Relaxed structures: amorphous Si68B16P16 oxide

A learned potential made each cell by melting and quenching, and DFT then relaxed it at 0 K.

A cell of the glass, with its volume free (B5O66P5Si23), relaxed in r2SCAN+rVV10:
99
Lattice="11.1436 0 0 0 11.1436 0 0 0 11.1436" pbc="T T T"
Si 2.743 4.835 0.115
B 7.152 1.163 0.219
O 0.658 1.801 0.309
O 6.756 2.443 0.453
Si 6.65 3.92 1.032
O 10.542 3.634 1.141
O 10.715 8.572 1.096
O 4.008 0.181 1.248
O 7.029 0.198 1.163
B 10.889 2.297 1.198
O 7.539 8.261 1.377
O 8.05 4.469 1.551
O 9.971 6.186 1.626
O 3.059 4.932 1.671
Si 9.603 4.658 1.999
O 10.336 1.446 2.097
O 5.495 4.164 2.12
O 3.572 2.41 2.342
Si 10.392 7.574 2.358
P 3.979 0.889 2.521
Si 3.956 3.957 2.633
Si 6.862 0.346 2.772
Si 7.597 8.519 2.974
O 5.437 0.994 3.197
O 9.162 8.2 3.239
O 8.009 1.348 3.291
O 7.096 10.002 3.344
O 0.43 7.292 3.429
Si 9.609 1.152 3.513
O 3.065 0.351 3.613
O 9.792 4.439 3.57
O 6.553 7.523 3.7
O 9.911 10.776 3.953
O 3.55 4.343 4.13
O 0.978 3.752 4.563
O 10.107 2.119 4.676
Si 10.518 3.672 4.833
O 6.435 5.068 4.796
B 2.915 0.695 5.049
Si 6.718 6.65 5.042
Si 0.411 7.407 5.074
Si 2.491 3.578 5.16
O 1.507 0.301 5.342
O 3.088 2.109 5.311
O 0.037 8.938 5.377
Si 10.03 10.035 5.385
O 8.247 6.773 5.477
O 1.834 6.985 5.748
O 3.844 11.014 5.815
O 6.78 2.759 5.89
O 10.564 6.461 5.853
O 8.558 9.499 5.858
Si 6.593 4.287 6.232
O 9.844 4.265 6.167
O 7.627 0.683 6.331
O 5.693 7.097 6.258
B 6.629 1.588 6.531
O 2.475 4.472 6.509
Si 9.152 5.788 6.451
O 10.516 11.123 6.515
P 0.789 0.621 6.659
Si 7.604 10.307 6.89
Si 2.125 5.966 6.979
O 6.019 9.921 7.046
O 0.767 2.006 7.114
O 5.209 4.598 7.056
O 7.762 4.982 7.106
Si 4.76 11.007 7.106
O 5.523 1.302 7.293
Si 4.991 6.165 7.374
O 3.475 6.559 7.677
O 1.461 10.751 7.716
O 9.245 6.807 7.954
O 0.997 5.843 8.163
O 8.411 10.227 8.295
O 3.854 10.723 8.456
O 5.743 6.345 8.866
P 2.382 10.83 8.995
O 2.252 1.188 9.429
O 0.633 3.438 9.397
P 9.462 6.815 9.433
Si 0.537 5.037 9.477
O 10.111 5.468 9.821
O 10.373 7.959 9.916
Si 8.183 10.417 9.858
O 2.009 9.832 9.979
O 7.73 0.801 10.173
Si 1.555 2.386 10.242
O 6.981 9.355 10.202
P 5.388 5.952 10.287
O 8.152 6.963 10.263
O 3.919 5.642 10.412
O 9.49 9.991 10.748
O 2.799 3.302 10.775
O 6.234 4.789 10.789
O 1.39 5.546 10.773
Si 7.109 8.015 11.037
B 10.242 8.884 11.014
O 5.694 7.194 11.136
